Relaxed surfaces of TaZr3N4 (Pm-3m)

Miller indices refer to the conventional cell with roughly a = 4.5 Å. A slab's termination, or an adsorbate's site, needn't be the most stable one. Unless it was free, the lattice is the bulk crystal's, which may come from another functional.

A (100) slab (8 N, 2 Ta and 6 Zr atoms), relaxed in r2SCAN with the first 8 atoms held:
16
Lattice="4.5346 0 0 0 4.5346 0 0 0 21.8019" pbc="T T F"
N 2.267 0 6.163
N 0 2.267 6.163
Zr 2.267 2.267 6.328
Ta 0 0 6.439
N 0 0 8.517
Zr 2.267 0 8.517
Zr 0 2.267 8.517
N 2.267 2.267 8.517
Ta 0 0 10.845
N 2.267 0 10.794
N 0 2.267 10.794
Zr 2.267 2.267 10.769
Zr 2.267 0 12.954
Zr 0 2.267 12.954
N 0 0 13.118
N 2.267 2.267 13.13

A (100) slab with H added as an adsorbate (1 H, 16 N, 4 Ta and 12 Zr atoms), relaxed in r2SCAN with the first 16 atoms held:
33
Lattice="4.5346 4.5346 0 -4.5346 4.5346 0 0 0 21.8019" pbc="T T F"
N 0 0 6.22
N -2.267 2.267 6.171
N 2.267 2.267 6.171
N 0 4.535 6.22
Zr 0 2.267 6.36
Zr -2.267 4.535 6.36
Zr 2.267 4.535 6.36
Zr 0 6.802 6.36
Ta 0 0 8.517
Zr -2.267 2.267 8.517
N 0 2.267 8.517
Zr 2.267 2.267 8.517
N -2.267 4.535 8.517
Ta 0 4.535 8.517
N 2.267 4.535 8.517
N 0 6.802 8.517
N -4.523 4.535 10.727
Zr -0.006 2.236 10.783
N -2.269 2.286 10.847
Zr -2.281 4.535 10.756
N -0.02 4.535 10.795
N -2.269 6.783 10.847
Zr -0.006 6.833 10.783
Zr 2.281 4.535 10.867
Ta 0.146 4.535 12.873
Zr -2.271 2.28 13.019
N -2.225 4.535 13.006
Zr -2.271 6.789 13.019
N -0.005 2.293 13.091
Ta 4.358 4.535 13.061
N -0.005 6.777 13.091
N 2.246 4.535 13.236
H 4.504 4.535 14.855

A (100) slab with H added as an adsorbate (1 H, 16 N, 4 Ta and 12 Zr atoms), relaxed in r2SCAN with the first 16 atoms held:
33
Lattice="4.5346 4.5346 0 -4.5346 4.5346 0 0 0 21.8019" pbc="T T F"
N 0 2.267 6.163
N -2.267 4.535 6.163
N 2.267 4.535 6.163
N 0 6.802 6.163
Zr -2.267 2.267 6.328
Zr 2.267 2.267 6.328
Ta 0 0 6.439
Ta 0 4.535 6.439
N 0 0 8.517
N -2.267 2.267 8.517
Zr 0 2.267 8.517
N 2.267 2.267 8.517
Zr -2.267 4.535 8.517
N 0 4.535 8.517
Zr 2.267 4.535 8.517
Zr 0 6.802 8.517
Ta 0 0.072 10.783
Zr -2.241 2.268 10.764
N 0 2.268 10.816
Zr 2.241 2.268 10.764
N -2.267 4.536 10.812
Ta 0 4.464 10.776
N 2.267 4.536 10.812
N 0 6.8 10.817
Zr 0 6.806 12.943
Zr -2.27 4.535 12.97
N 0 4.543 13.008
Zr 2.27 4.535 12.97
N 0 9.065 13.022
N -2.253 6.802 13.077
N 2.253 6.802 13.077
Zr 0 2.266 13.183
H 0 2.297 15.114

A (100) slab with N added as an adsorbate (17 N, 4 Ta and 12 Zr atoms), relaxed in r2SCAN with the first 16 atoms held:
33
Lattice="4.5346 4.5346 0 -4.5346 4.5346 0 0 0 21.8019" pbc="T T F"
N 0 0 6.22
N -2.267 2.267 6.171
N 2.267 2.267 6.171
N 0 4.535 6.22
Zr 0 2.267 6.36
Zr -2.267 4.535 6.36
Zr 2.267 4.535 6.36
Zr 0 6.802 6.36
Ta 0 0 8.517
Zr -2.267 2.267 8.517
N 0 2.267 8.517
Zr 2.267 2.267 8.517
N -2.267 4.535 8.517
Ta 0 4.535 8.517
N 2.267 4.535 8.517
N 0 6.802 8.517
N 0 0 10.733
Zr 0 2.233 10.741
Zr -2.301 4.535 10.741
Zr 2.301 4.535 10.741
Zr 0 6.836 10.741
N -2.267 2.267 10.875
N 2.267 2.267 10.875
N 0 4.535 10.885
Ta 0 4.535 12.882
Zr -2.267 2.267 13.038
Zr 2.267 2.267 13.038
N 0 2.332 13.065
N -2.202 4.535 13.065
N 2.202 4.535 13.065
N 0 6.737 13.065
Ta 0 0 13.489
N 0 0 15.205

A (100) slab (16 N, 4 Ta and 12 Zr atoms), relaxed in r2SCAN with the first 16 atoms held:
32
Lattice="4.5346 4.5346 0 -4.5346 4.5346 0 0 0 21.8019" pbc="T T F"
N 0 0 6.22
N -2.267 2.267 6.171
N 2.267 2.267 6.171
N 0 4.535 6.22
Zr 0 2.267 6.36
Zr -2.267 4.535 6.36
Zr 2.267 4.535 6.36
Zr 0 6.802 6.36
Ta 0 0 8.517
Zr -2.267 2.267 8.517
N 0 2.267 8.517
Zr 2.267 2.267 8.517
N -2.267 4.535 8.517
Ta 0 4.535 8.517
N 2.267 4.535 8.517
N 0 6.802 8.517
Zr 0.001 2.267 10.825
N 2.282 2.282 10.826
Zr -2.267 4.536 10.825
N 0.012 4.547 10.76
Zr 2.268 4.536 10.755
N 4.523 4.523 10.76
Zr 0.001 6.803 10.755
N 2.255 6.79 10.825
Ta 0.099 0.099 12.861
Ta -0.096 4.439 12.86
Zr 2.282 2.282 12.989
Zr 2.255 6.79 12.988
N 2.267 4.536 13.064
N 0.001 6.802 13.064
N 0.001 2.27 13.197
N -2.265 4.536 13.197
